Relaxed crystal structures

RbNa5B6O12 (C2), relaxed in r2SCAN:
{"group": "C2", "cell": {"a": 8.158, "b": 12.272, "c": 6.731, "beta": 122.54}, "sites": [["Rb", "2a", 0, 0.56, 0], ["Na", "4c", 0.6628, 0.2187, 0.4457], ["Na", "2b", 0, 0.4565, 0.5], ["Na", "4c", 0.6497, 0.7825, 0.9162], ["B", "2a", 0, 0.8945, 0], ["B", "2b", 0, 0.105, 0.5], ["B", "4c", 0.1799, 0.0711, 0.1304], ["B", "4c", 0.1787, 0.9289, 0.5925], ["O", "2a", 0, 0.7876, 0], ["O", "2b", 0, 0.2117, 0.5], ["O", "4c", 0.343, 0.1251, 0.2515], ["O", "4c", 0.3452, 0.8766, 0.6975], ["O", "2a", 0, 0.1251, 0], ["O", "2b", 0, 0.8743, 0.5], ["O", "4c", 0.8253, 0.9558, 0.8872], ["O", "4c", 0.833, 0.0431, 0.4369]]}
